Relaxed structures from a DFT study of these cases:
- a 2-atom Mn cluster on TiN(111), with a full layer of NH in the places of the next N
- a single Mn adatom on TiN(111), with a full layer of NH in the places of the next N
- a 3-atom Mn cluster on TiN(111), with a full layer of NH in the places of the next N
- a 4-atom Mn cluster on TiN(111), with a full layer of NH in the places of the next N
- a 5-atom Mn cluster on TiN(111), with a full layer of NH in the places of the next N
- a 6-atom Mn cluster on TiN(111), with a full layer of NH in the places of the next N

They can include metastable forms and reference structures, such as a clean host or a free molecule. Learned potentials proposed many of the starting structures, and made any amorphous part.

A slab (H12Mn4N48O12Ti48, net moment 0.3 μB), relaxed in r2SCAN+rVV10 with the first 48 atoms held:
124
Lattice="10.3475 0 0 -5.1737 8.9612 0 0 0 28.9" pbc="T T F"
O 1.725 0 2
O 6.898 0 2
O -0.862 1.494 2
O 4.311 1.494 2
O 1.725 2.987 2
O 6.898 2.987 2
O -0.862 4.481 2
O 4.311 4.481 2
O -3.449 5.974 2
O 1.725 5.974 2
O -0.862 7.468 2
O 4.311 7.468 2
Ti 3.449 0 2.95
Ti 8.623 0 2.95
Ti 0.862 1.494 2.95
Ti 6.036 1.494 2.95
Ti -1.725 2.987 2.95
Ti 3.449 2.987 2.95
Ti 0.862 4.481 2.95
Ti 6.036 4.481 2.95
Ti -1.725 5.974 2.95
Ti 3.449 5.974 2.95
Ti -4.312 7.468 2.95
Ti 0.862 7.468 2.95
N 0 0 4.17
N 5.174 0 4.17
N 2.587 1.494 4.17
N 7.761 1.494 4.17
N 0 2.987 4.17
N 5.174 2.987 4.17
N -2.587 4.481 4.17
N 2.587 4.481 4.17
N 0 5.974 4.17
N 5.174 5.974 4.17
N -2.587 7.468 4.17
N 2.587 7.468 4.17
Ti 1.725 0 5.389
Ti 6.898 0 5.389
Ti -0.862 1.494 5.389
Ti 4.311 1.494 5.389
Ti 1.725 2.987 5.389
Ti 6.898 2.987 5.389
Ti -0.862 4.481 5.389
Ti 4.311 4.481 5.389
Ti -3.449 5.974 5.389
Ti 1.725 5.974 5.389
Ti -0.862 7.468 5.389
Ti 4.311 7.468 5.389
N 8.624 0.005 6.613
N 0.858 1.495 6.613
N 6.035 1.492 6.607
N -1.729 2.995 6.61
N 3.444 2.979 6.61
N 0.862 4.482 6.607
N 6.032 4.479 6.613
N -1.72 5.978 6.616
N 3.45 5.97 6.614
N -4.31 7.468 6.621
N 0.871 7.468 6.611
N -1.72 8.958 6.615
Ti 2.577 1.474 7.84
Ti 7.754 1.513 7.837
Ti -0.013 3.002 7.833
Ti 5.161 2.972 7.833
Ti -2.596 4.5 7.84
Ti 2.58 4.461 7.837
Ti 0.02 5.98 7.843
Ti 2.608 7.468 7.84
Ti 0.02 8.955 7.843
Ti -0.003 0.005 7.858
Ti 5.171 5.969 7.858
Ti -2.581 7.468 7.86
N 4.309 1.489 9.049
N 1.724 2.988 9.046
N 6.898 2.987 9.046
N -0.865 4.485 9.049
N -0.865 1.5 9.052
N 4.309 4.474 9.052
N -3.451 5.979 9.071
N 1.727 5.978 9.052
N -0.852 7.468 9.058
N 4.32 7.468 9.069
N -3.451 8.956 9.07
N 1.727 8.958 9.052
Ti 3.477 0.031 10.247
Ti 8.568 0.004 10.231
Ti 0.883 1.548 10.229
Ti 6.057 4.427 10.229
Ti -1.697 5.943 10.248
Ti 3.394 5.971 10.231
Ti -4.308 7.468 10.201
Ti 6.035 1.492 10.268
Ti -1.709 2.961 10.258
Ti 3.465 3.014 10.258
Ti 0.861 4.483 10.269
Ti 0.833 7.468 10.272
N 7.767 1.5 11.374
N -0.008 2.989 11.373
N 5.165 2.986 11.373
N 2.594 4.475 11.374
N 0.003 5.981 11.38
N 0.003 8.955 11.38
N -0.013 0.044 11.501
N 2.563 1.455 11.481
N -2.61 4.519 11.481
N 5.16 5.931 11.502
N -2.583 7.468 11.526
N 2.675 7.468 11.512
H 9.825 0.791 11.992
H 4.652 5.184 11.994
H -1.738 7.469 12.108
H 2.92 2.029 12.25
H -2.256 3.944 12.25
H 1.989 7.467 12.272
H 5.169 0.089 12.393
H 7.667 1.454 12.385
H 5.251 2.936 12.385
H 0.077 3.039 12.385
H 2.494 4.521 12.385
H -0.005 5.887 12.393
Mn 1.656 0.043 12.712
Mn 6.831 5.932 12.712
Mn 4.427 7.468 12.713
Mn -3.591 7.468 14.787

A slab (H12Mn4N48O12Ti48, net moment 8.8 μB), relaxed in r2SCAN+rVV10 with the first 48 atoms held:
124
Lattice="10.3475 0 0 -5.1737 8.9612 0 0 0 28.9" pbc="T T F"
O 1.725 0 2
O 6.898 0 2
O -0.862 1.494 2
O 4.311 1.494 2
O 1.725 2.987 2
O 6.898 2.987 2
O -0.862 4.481 2
O 4.311 4.481 2
O -3.449 5.974 2
O 1.725 5.974 2
O -0.862 7.468 2
O 4.311 7.468 2
Ti 3.449 0 2.95
Ti 8.623 0 2.95
Ti 0.862 1.494 2.95
Ti 6.036 1.494 2.95
Ti -1.725 2.987 2.95
Ti 3.449 2.987 2.95
Ti 0.862 4.481 2.95
Ti 6.036 4.481 2.95
Ti -1.725 5.974 2.95
Ti 3.449 5.974 2.95
Ti -4.312 7.468 2.95
Ti 0.862 7.468 2.95
N 0 0 4.17
N 5.174 0 4.17
N 2.587 1.494 4.17
N 7.761 1.494 4.17
N 0 2.987 4.17
N 5.174 2.987 4.17
N -2.587 4.481 4.17
N 2.587 4.481 4.17
N 0 5.974 4.17
N 5.174 5.974 4.17
N -2.587 7.468 4.17
N 2.587 7.468 4.17
Ti 1.725 0 5.389
Ti 6.898 0 5.389
Ti -0.862 1.494 5.389
Ti 4.311 1.494 5.389
Ti 1.725 2.987 5.389
Ti 6.898 2.987 5.389
Ti -0.862 4.481 5.389
Ti 4.311 4.481 5.389
Ti -3.449 5.974 5.389
Ti 1.725 5.974 5.389
Ti -0.862 7.468 5.389
Ti 4.311 7.468 5.389
N 8.62 0 6.609
N 0.863 1.497 6.61
N 6.034 1.49 6.61
N -1.723 2.987 6.616
N 3.451 2.985 6.609
N 0.866 4.48 6.611
N 6.035 4.482 6.615
N -1.724 5.976 6.616
N 3.451 5.976 6.61
N -4.313 7.471 6.61
N 0.862 7.463 6.609
N -1.729 8.96 6.609
Ti -0.007 0.01 7.832
Ti 2.587 1.495 7.837
Ti 7.751 1.488 7.839
Ti 0.012 2.993 7.841
Ti 5.175 2.975 7.838
Ti 2.599 4.479 7.834
Ti 0.009 5.964 7.841
Ti 5.174 5.988 7.841
Ti -2.6 7.473 7.843
Ti 2.586 7.467 7.836
Ti -0.008 8.948 7.83
Ti -2.586 4.481 7.853
N -0.866 1.499 9.044
N 4.318 4.48 9.044
N -0.867 7.46 9.045
N 1.712 0.007 9.056
N 4.312 1.483 9.051
N 1.733 2.994 9.056
N 6.891 2.973 9.05
N -0.848 4.48 9.056
N -3.456 5.986 9.057
N 1.735 5.967 9.055
N 4.313 7.479 9.055
N 1.714 8.956 9.051
Ti 3.455 0.013 10.25
Ti -1.717 2.978 10.231
Ti 3.436 2.986 10.247
Ti 6.028 4.483 10.228
Ti -1.718 5.986 10.233
Ti 0.87 7.48 10.249
Ti 3.456 8.946 10.245
Ti 0.872 1.479 10.253
Ti 6.015 1.457 10.28
Ti 0.903 4.482 10.29
Ti 3.437 5.976 10.258
Ti -4.329 7.501 10.293
N 7.757 4.461 11.344
N -0.017 0.029 11.375
N 2.588 1.495 11.359
N 2.62 4.48 11.373
N 2.585 7.47 11.358
N -0.015 8.935 11.37
N 7.734 1.525 11.457
N -0.019 3.029 11.494
N 5.213 2.981 11.453
N -0.018 5.942 11.454
N 5.202 5.98 11.468
N -2.602 7.448 11.457
H 8.076 1.013 12.273
H 0.272 2.427 12.268
H 4.623 3.04 12.286
H 4.622 5.917 12.31
H 0.227 6.488 12.283
H -2.264 7.932 12.291
H 5.202 0.051 12.382
H 2.601 1.493 12.376
H 2.555 4.474 12.387
H 2.593 7.467 12.375
H 5.187 8.911 12.388
Mn 6.949 3.07 12.595
Mn -0.979 4.457 12.602
Mn 6.934 5.873 12.593
H -1.911 5.477 13.792
Mn 7.042 4.445 14.822

A slab (H12Mn4N48O12Ti48, net moment 0.7 μB), relaxed in RPBE with the first 48 atoms held:
124
Lattice="10.3475 0 0 -5.1737 8.9612 0 0 0 28.9" pbc="T T F"
O 1.725 0 2
O 6.898 0 2
O -0.862 1.494 2
O 4.311 1.494 2
O 1.725 2.987 2
O 6.898 2.987 2
O -0.862 4.481 2
O 4.311 4.481 2
O -3.449 5.974 2
O 1.725 5.974 2
O -0.862 7.468 2
O 4.311 7.468 2
Ti 3.449 0 2.95
Ti 8.623 0 2.95
Ti 0.862 1.494 2.95
Ti 6.036 1.494 2.95
Ti -1.725 2.987 2.95
Ti 3.449 2.987 2.95
Ti 0.862 4.481 2.95
Ti 6.036 4.481 2.95
Ti -1.725 5.974 2.95
Ti 3.449 5.974 2.95
Ti -4.312 7.468 2.95
Ti 0.862 7.468 2.95
N 0 0 4.17
N 5.174 0 4.17
N 2.587 1.494 4.17
N 7.761 1.494 4.17
N 0 2.987 4.17
N 5.174 2.987 4.17
N -2.587 4.481 4.17
N 2.587 4.481 4.17
N 0 5.974 4.17
N 5.174 5.974 4.17
N -2.587 7.468 4.17
N 2.587 7.468 4.17
Ti 1.725 0 5.389
Ti 6.898 0 5.389
Ti -0.862 1.494 5.389
Ti 4.311 1.494 5.389
Ti 1.725 2.987 5.389
Ti 6.898 2.987 5.389
Ti -0.862 4.481 5.389
Ti 4.311 4.481 5.389
Ti -3.449 5.974 5.389
Ti 1.725 5.974 5.389
Ti -0.862 7.468 5.389
Ti 4.311 7.468 5.389
N 8.623 0.009 6.646
N 0.862 1.496 6.646
N 6.034 1.494 6.647
N -1.722 2.993 6.647
N 3.448 2.98 6.649
N 0.869 4.481 6.647
N -1.723 5.974 6.65
N 3.451 5.974 6.647
N 0.866 7.469 6.642
N -1.728 8.955 6.649
N 6.034 4.477 6.654
N 6.031 7.467 6.651
Ti 0.002 0.017 7.901
Ti 2.573 1.469 7.907
Ti 7.755 1.515 7.895
Ti 0.01 2.999 7.901
Ti 5.165 2.977 7.918
Ti -2.584 4.48 7.91
Ti 2.604 4.476 7.898
Ti 0.022 5.977 7.888
Ti 5.168 5.964 7.911
Ti -2.601 7.461 7.912
Ti 2.589 7.484 7.888
Ti -0.001 8.949 7.889
N 1.724 0.005 9.146
N 6.902 0.002 9.116
N -0.865 1.501 9.122
N 4.305 1.492 9.125
N 1.723 2.984 9.125
N 6.896 2.996 9.146
N -0.858 4.476 9.127
N 4.316 4.473 9.149
N 1.73 5.972 9.121
N 6.888 5.964 9.134
N -0.869 7.474 9.123
N 4.321 7.468 9.126
Ti 6.057 1.449 10.321
Ti 3.403 2.998 10.321
Ti 6.042 4.48 10.313
Ti -1.703 5.968 10.297
Ti 3.393 5.976 10.335
Ti -4.305 7.484 10.306
Ti 3.439 8.942 10.314
Ti 3.479 0.047 10.355
Ti 0.841 1.51 10.373
Ti 8.646 2.943 10.365
Ti 0.834 4.478 10.352
Ti 0.858 7.467 10.356
N 0 3.008 11.513
N -0.001 5.975 11.493
N 2.598 7.482 11.493
N 0.002 8.955 11.502
N 2.558 1.473 11.627
N 7.722 1.533 11.629
N 2.657 4.486 11.645
N -5.164 8.956 11.578
N 5.138 2.932 11.654
N -2.553 4.513 11.669
N 5.168 6.036 11.653
N -2.534 7.436 11.712
H 4.743 2.119 12.155
H -1.654 4.521 12.175
H 4.616 6.753 12.154
H -1.61 7.449 12.171
H 7.924 0.93 12.435
H 1.976 4.521 12.414
H 4.621 8.949 12.441
H 2.677 2.062 12.463
H 0.02 2.905 12.53
H 0.055 6 12.515
H 2.468 7.429 12.507
H 0.091 8.941 12.522
Mn 6.827 3.071 12.823
Mn 4.439 4.483 12.833
Mn -3.469 8.891 12.811
Mn 6.801 6.027 12.902

A slab (H12Mn4N48O12Ti48, net moment 2.7 μB), relaxed in PBEsol with the first 48 atoms held:
124
Lattice="10.3475 0 0 -5.1737 8.9612 0 0 0 28.9" pbc="T T F"
O 1.725 0 2
O 6.898 0 2
O -0.862 1.494 2
O 4.311 1.494 2
O 1.725 2.987 2
O 6.898 2.987 2
O -0.862 4.481 2
O 4.311 4.481 2
O -3.449 5.974 2
O 1.725 5.974 2
O -0.862 7.468 2
O 4.311 7.468 2
Ti 3.449 0 2.95
Ti 8.623 0 2.95
Ti 0.862 1.494 2.95
Ti 6.036 1.494 2.95
Ti -1.725 2.987 2.95
Ti 3.449 2.987 2.95
Ti 0.862 4.481 2.95
Ti 6.036 4.481 2.95
Ti -1.725 5.974 2.95
Ti 3.449 5.974 2.95
Ti -4.312 7.468 2.95
Ti 0.862 7.468 2.95
N 0 0 4.17
N 5.174 0 4.17
N 2.587 1.494 4.17
N 7.761 1.494 4.17
N 0 2.987 4.17
N 5.174 2.987 4.17
N -2.587 4.481 4.17
N 2.587 4.481 4.17
N 0 5.974 4.17
N 5.174 5.974 4.17
N -2.587 7.468 4.17
N 2.587 7.468 4.17
Ti 1.725 0 5.389
Ti 6.898 0 5.389
Ti -0.862 1.494 5.389
Ti 4.311 1.494 5.389
Ti 1.725 2.987 5.389
Ti 6.898 2.987 5.389
Ti -0.862 4.481 5.389
Ti 4.311 4.481 5.389
Ti -3.449 5.974 5.389
Ti 1.725 5.974 5.389
Ti -0.862 7.468 5.389
Ti 4.311 7.468 5.389
N 8.621 0.01 6.605
N 0.862 1.493 6.602
N 6.033 1.487 6.6
N -1.716 2.988 6.596
N 3.443 2.977 6.601
N 0.872 4.481 6.602
N 6.034 4.478 6.602
N -1.716 5.977 6.6
N 3.447 5.978 6.598
N -4.313 7.471 6.601
N 0.865 7.471 6.601
N -1.73 8.95 6.607
Ti 0.006 0.002 7.818
Ti 2.576 1.473 7.83
Ti 7.752 1.521 7.837
Ti 0.005 2.99 7.817
Ti 5.151 2.952 7.806
Ti -2.55 4.481 7.801
Ti 2.613 4.482 7.836
Ti 0.016 5.979 7.814
Ti 5.155 5.996 7.803
Ti -2.601 7.448 7.846
Ti 2.59 7.47 7.813
Ti 0 8.958 7.82
N 6.885 0.025 9.028
N -0.871 1.527 9.023
N 4.295 1.462 9.032
N 1.747 2.975 9.024
N 6.901 2.985 8.982
N -0.828 4.48 9.029
N 4.307 4.468 9.004
N 1.753 5.982 9.023
N 6.897 5.973 8.987
N -0.872 7.447 9.033
N 4.305 7.493 9.039
N -3.471 8.937 9.032
Ti 6.048 4.476 9.985
Ti 8.593 0.037 10.189
Ti 0.827 1.524 10.227
Ti 3.454 2.935 10.235
Ti 0.901 4.481 10.198
Ti -1.683 5.91 10.221
Ti 3.44 6.015 10.246
Ti 5.977 7.442 10.232
Ti 0.868 7.464 10.232
Ti -1.717 8.938 10.218
Ti 5.984 1.492 10.261
Ti -1.69 3.028 10.274
N 0.059 2.998 11.331
N 0.059 5.976 11.321
N 2.561 7.52 11.323
N -0.018 8.904 11.326
N 10.302 0.053 11.427
N 2.534 1.478 11.444
N 2.7 4.478 11.445
N 7.693 1.599 11.451
N -2.536 7.316 11.66
N 4.962 2.611 11.801
N -2.161 4.486 11.785
N 4.971 6.301 11.757
Mn 6.733 3.287 12.064
Mn 6.741 5.669 12.136
H -1.622 7.219 12.149
Mn 4.618 4.46 12.173
Mn -3.457 8.882 12.218
H 9.693 0.041 12.265
H 2.699 2.066 12.279
H 2.156 4.507 12.322
H 0.113 5.937 12.346
H 2.504 7.46 12.346
H 7.849 1.125 12.352
H 0.046 2.949 12.356
H 4.577 6.966 12.446
H 0.042 8.912 12.35
H 4.622 1.905 12.479
H -1.379 4.486 12.466

A slab (H12Mn4N48O12Ti48, net moment 0.3 μB), relaxed in RPBE with the first 48 atoms held:
124
Lattice="10.3475 0 0 -5.1737 8.9612 0 0 0 28.9" pbc="T T F"
O 1.725 0 2
O 6.898 0 2
O -0.862 1.494 2
O 4.311 1.494 2
O 1.725 2.987 2
O 6.898 2.987 2
O -0.862 4.481 2
O 4.311 4.481 2
O -3.449 5.974 2
O 1.725 5.974 2
O -0.862 7.468 2
O 4.311 7.468 2
Ti 3.449 0 2.95
Ti 8.623 0 2.95
Ti 0.862 1.494 2.95
Ti 6.036 1.494 2.95
Ti -1.725 2.987 2.95
Ti 3.449 2.987 2.95
Ti 0.862 4.481 2.95
Ti 6.036 4.481 2.95
Ti -1.725 5.974 2.95
Ti 3.449 5.974 2.95
Ti -4.312 7.468 2.95
Ti 0.862 7.468 2.95
N 0 0 4.17
N 5.174 0 4.17
N 2.587 1.494 4.17
N 7.761 1.494 4.17
N 0 2.987 4.17
N 5.174 2.987 4.17
N -2.587 4.481 4.17
N 2.587 4.481 4.17
N 0 5.974 4.17
N 5.174 5.974 4.17
N -2.587 7.468 4.17
N 2.587 7.468 4.17
Ti 1.725 0 5.389
Ti 6.898 0 5.389
Ti -0.862 1.494 5.389
Ti 4.311 1.494 5.389
Ti 1.725 2.987 5.389
Ti 6.898 2.987 5.389
Ti -0.862 4.481 5.389
Ti 4.311 4.481 5.389
Ti -3.449 5.974 5.389
Ti 1.725 5.974 5.389
Ti -0.862 7.468 5.389
Ti 4.311 7.468 5.389
N 8.624 0.005 6.646
N 0.858 1.494 6.646
N 6.036 1.492 6.639
N -1.729 2.995 6.642
N 3.445 2.979 6.642
N 0.862 4.482 6.639
N 6.032 4.48 6.646
N -1.721 5.978 6.648
N 3.45 5.97 6.646
N 0.87 7.468 6.643
N -1.721 8.957 6.648
N -4.311 7.468 6.654
Ti -0.004 0.006 7.912
Ti 2.577 1.474 7.894
Ti 7.755 1.516 7.89
Ti -0.013 3.003 7.887
Ti 5.161 2.971 7.887
Ti -2.597 4.5 7.894
Ti 2.581 4.459 7.89
Ti 0.022 5.98 7.896
Ti 5.17 5.969 7.912
Ti -2.581 7.468 7.914
Ti 2.609 7.468 7.893
Ti 0.022 8.955 7.896
N -0.864 1.501 9.128
N 4.307 1.487 9.121
N 1.723 2.984 9.119
N 6.897 2.991 9.119
N -0.866 4.487 9.121
N 4.309 4.474 9.128
N -3.453 5.982 9.146
N 1.73 5.978 9.122
N -0.852 7.468 9.13
N 4.321 7.468 9.144
N -3.453 8.954 9.146
N 1.73 8.958 9.122
Ti 3.475 0.034 10.344
Ti 8.565 0.002 10.328
Ti 0.888 1.546 10.331
Ti 6.061 4.428 10.331
Ti -1.699 5.941 10.345
Ti 3.391 5.973 10.328
Ti -4.311 7.468 10.306
Ti 6.035 1.492 10.354
Ti -1.71 2.963 10.353
Ti 3.464 3.011 10.353
Ti 0.861 4.483 10.354
Ti 0.831 7.468 10.363
N 7.765 1.502 11.49
N -0.009 2.994 11.489
N 5.165 2.981 11.489
N 2.591 4.472 11.49
N 0.007 5.981 11.494
N 0.007 8.955 11.494
N -0.024 0.058 11.641
N 2.562 1.45 11.626
N -2.612 4.525 11.626
N 5.15 5.916 11.64
N -2.563 7.468 11.636
N 2.675 7.468 11.649
H 9.798 0.819 12.107
H 4.625 5.155 12.107
H -1.724 7.469 12.236
H 2.927 2.023 12.397
H -2.248 3.951 12.397
H 1.985 7.468 12.41
H 5.172 0.09 12.511
H 7.658 1.456 12.506
H 5.254 2.931 12.507
H 0.08 3.043 12.507
H 2.485 4.518 12.506
H -0.002 5.885 12.511
Mn 6.814 5.977 12.834
Mn 4.462 7.468 12.825
Mn -3.534 8.959 12.834
Mn -3.592 7.468 14.877

A slab (H12Mn4N48O12Ti48, net moment 2.9 μB), relaxed in PBEsol with the first 48 atoms held:
124
Lattice="10.3475 0 0 -5.1737 8.9612 0 0 0 28.9" pbc="T T F"
O 1.725 0 2
O 6.898 0 2
O -0.862 1.494 2
O 4.311 1.494 2
O 1.725 2.987 2
O 6.898 2.987 2
O -0.862 4.481 2
O 4.311 4.481 2
O -3.449 5.974 2
O 1.725 5.974 2
O -0.862 7.468 2
O 4.311 7.468 2
Ti 3.449 0 2.95
Ti 8.623 0 2.95
Ti 0.862 1.494 2.95
Ti 6.036 1.494 2.95
Ti -1.725 2.987 2.95
Ti 3.449 2.987 2.95
Ti 0.862 4.481 2.95
Ti 6.036 4.481 2.95
Ti -1.725 5.974 2.95
Ti 3.449 5.974 2.95
Ti -4.312 7.468 2.95
Ti 0.862 7.468 2.95
N 0 0 4.17
N 5.174 0 4.17
N 2.587 1.494 4.17
N 7.761 1.494 4.17
N 0 2.987 4.17
N 5.174 2.987 4.17
N -2.587 4.481 4.17
N 2.587 4.481 4.17
N 0 5.974 4.17
N 5.174 5.974 4.17
N -2.587 7.468 4.17
N 2.587 7.468 4.17
Ti 1.725 0 5.389
Ti 6.898 0 5.389
Ti -0.862 1.494 5.389
Ti 4.311 1.494 5.389
Ti 1.725 2.987 5.389
Ti 6.898 2.987 5.389
Ti -0.862 4.481 5.389
Ti 4.311 4.481 5.389
Ti -3.449 5.974 5.389
Ti 1.725 5.974 5.389
Ti -0.862 7.468 5.389
Ti 4.311 7.468 5.389
N 8.62 0.009 6.598
N 0.859 1.499 6.598
N 6.036 1.495 6.597
N -1.731 3.001 6.601
N 3.442 2.974 6.601
N 0.863 4.48 6.597
N 6.032 4.476 6.598
N -1.717 5.976 6.6
N 3.447 5.965 6.598
N -4.311 7.468 6.604
N 0.875 7.468 6.601
N -1.717 8.959 6.6
Ti -0.017 0.03 7.812
Ti 2.569 1.458 7.844
Ti 7.756 1.512 7.815
Ti -0.009 2.995 7.806
Ti 5.165 2.98 7.806
Ti -2.604 4.516 7.844
Ti 2.582 4.463 7.815
Ti 5.157 5.945 7.812
Ti 0.019 5.976 7.809
Ti -2.553 7.468 7.817
Ti 2.622 7.468 7.833
Ti 0.019 8.959 7.809
N 6.924 0.006 9.021
N -0.882 1.53 9.029
N 4.305 1.467 9.023
N 1.71 2.971 9.021
N 6.883 3.004 9.021
N 4.292 4.444 9.029
N -0.869 4.507 9.023
N 1.75 5.968 9.021
N 6.892 5.98 9.012
N -0.821 7.468 9.025
N 4.317 7.468 9.008
N -3.455 8.956 9.012
Ti 6.032 7.468 10.013
Ti 8.611 0.053 10.231
Ti 0.828 1.532 10.226
Ti 6.037 1.494 10.224
Ti -1.736 3.018 10.225
Ti 3.438 2.957 10.225
Ti 6.002 4.443 10.225
Ti 0.863 4.481 10.224
Ti 3.438 5.922 10.231
Ti -1.683 6 10.247
Ti 0.897 7.468 10.217
Ti -1.683 8.935 10.247
N 5.237 0 11.319
N 7.739 1.543 11.323
N 5.147 2.939 11.324
N -0.026 3.036 11.324
N 2.566 4.432 11.323
N 0.063 5.974 11.319
N 2.699 7.468 11.449
N 2.52 1.379 11.459
N -2.653 4.596 11.459
N -0.17 0.318 11.695
N 5.004 5.657 11.695
N -2.161 7.468 11.719
Mn -3.575 6.258 12.172
Mn 4.589 7.468 12.174
Mn -3.575 8.678 12.172
H 5.214 0.072 12.341
H -0.544 1.042 12.333
H 7.692 1.482 12.345
H 2.774 1.88 12.323
H 5.223 2.909 12.346
H 0.049 3.066 12.346
H 7.948 4.094 12.323
H 2.519 4.493 12.345
H 4.63 4.932 12.333
H 0.04 5.902 12.341
H 2.139 7.468 12.316
H -1.365 7.468 12.38
Mn -3.989 7.468 14.145

A slab (H12Mn5N48O12Ti48, net moment 5.7 μB), relaxed in r2SCAN+rVV10 with the first 48 atoms held:
125
Lattice="10.3475 0 0 -5.1737 8.9612 0 0 0 28.9" pbc="T T F"
O 1.725 0 2
O 6.898 0 2
O -0.862 1.494 2
O 4.311 1.494 2
O 1.725 2.987 2
O 6.898 2.987 2
O -0.862 4.481 2
O 4.311 4.481 2
O -3.449 5.974 2
O 1.725 5.974 2
O -0.862 7.468 2
O 4.311 7.468 2
Ti 3.449 0 2.95
Ti 8.623 0 2.95
Ti 0.862 1.494 2.95
Ti 6.036 1.494 2.95
Ti -1.725 2.987 2.95
Ti 3.449 2.987 2.95
Ti 0.862 4.481 2.95
Ti 6.036 4.481 2.95
Ti -1.725 5.974 2.95
Ti 3.449 5.974 2.95
Ti -4.312 7.468 2.95
Ti 0.862 7.468 2.95
N 0 0 4.17
N 5.174 0 4.17
N 2.587 1.494 4.17
N 7.761 1.494 4.17
N 0 2.987 4.17
N 5.174 2.987 4.17
N -2.587 4.481 4.17
N 2.587 4.481 4.17
N 0 5.974 4.17
N 5.174 5.974 4.17
N -2.587 7.468 4.17
N 2.587 7.468 4.17
Ti 1.725 0 5.389
Ti 6.898 0 5.389
Ti -0.862 1.494 5.389
Ti 4.311 1.494 5.389
Ti 1.725 2.987 5.389
Ti 6.898 2.987 5.389
Ti -0.862 4.481 5.389
Ti 4.311 4.481 5.389
Ti -3.449 5.974 5.389
Ti 1.725 5.974 5.389
Ti -0.862 7.468 5.389
Ti 4.311 7.468 5.389
N 3.446 0.006 6.616
N 8.622 0.002 6.618
N 0.857 1.498 6.615
N 6.034 1.497 6.615
N 3.451 2.993 6.613
N 8.619 2.984 6.619
N 0.866 4.473 6.618
N 6.04 4.484 6.618
N -1.723 5.972 6.621
N 3.459 5.977 6.619
N -4.311 7.474 6.617
N 0.865 7.465 6.619
Ti 5.178 0.009 7.841
Ti 2.575 1.512 7.835
Ti 5.166 2.993 7.848
Ti -2.595 7.471 7.843
Ti 0.002 0.013 7.854
Ti 7.745 1.476 7.863
Ti -0.023 2.985 7.86
Ti -2.584 4.476 7.867
Ti 2.602 4.495 7.856
Ti 0.016 5.952 7.858
Ti 5.206 5.981 7.861
Ti 2.593 7.468 7.862
N 4.318 1.505 9.047
N -0.853 7.454 9.035
N 1.711 0.006 9.052
N 6.9 0.014 9.068
N 9.479 1.492 9.063
N 1.716 3.002 9.059
N 6.905 2.986 9.066
N -0.864 4.471 9.071
N 4.323 4.482 9.052
N 1.737 5.97 9.064
N 6.891 5.983 9.072
N 4.312 7.466 9.063
Ti 3.433 0.025 10.187
Ti 8.645 0.036 10.25
Ti 5.999 4.477 10.246
Ti 3.464 5.936 10.233
Ti -1.744 5.98 10.188
Ti 0.877 7.49 10.179
Ti 0.875 1.478 10.266
Ti 6.038 1.531 10.303
Ti -1.695 2.961 10.257
Ti 3.468 2.965 10.254
Ti 0.88 4.453 10.251
Ti 6.007 7.495 10.303
N -0.008 0.015 11.404
N 2.592 1.491 11.371
N 5.168 2.998 11.398
N -0.015 6.029 11.443
N -2.573 7.476 11.432
N -0.018 8.954 11.399
N 7.722 1.408 11.54
N -0.029 3.055 11.527
N 2.568 4.512 11.484
N 5.244 5.963 11.516
N 2.625 7.424 11.545
N 7.783 4.436 11.555
H -0.465 6.822 11.916
H 7.244 3.745 12.091
H 3.489 7.584 12.079
H 4.593 0.139 12.25
H 0.395 2.527 12.293
H 2.811 3.896 12.265
H 4.656 5.772 12.331
H -2.404 8.048 12.269
H 0.036 0.047 12.421
H 2.621 1.46 12.389
H 8.182 1.816 12.357
H 5.116 2.968 12.415
Mn -3.309 6.007 12.713
Mn 1.681 5.956 12.7
Mn 1.56 8.803 12.733
Mn -0.816 4.613 12.75
Mn -0.349 7.088 14.323
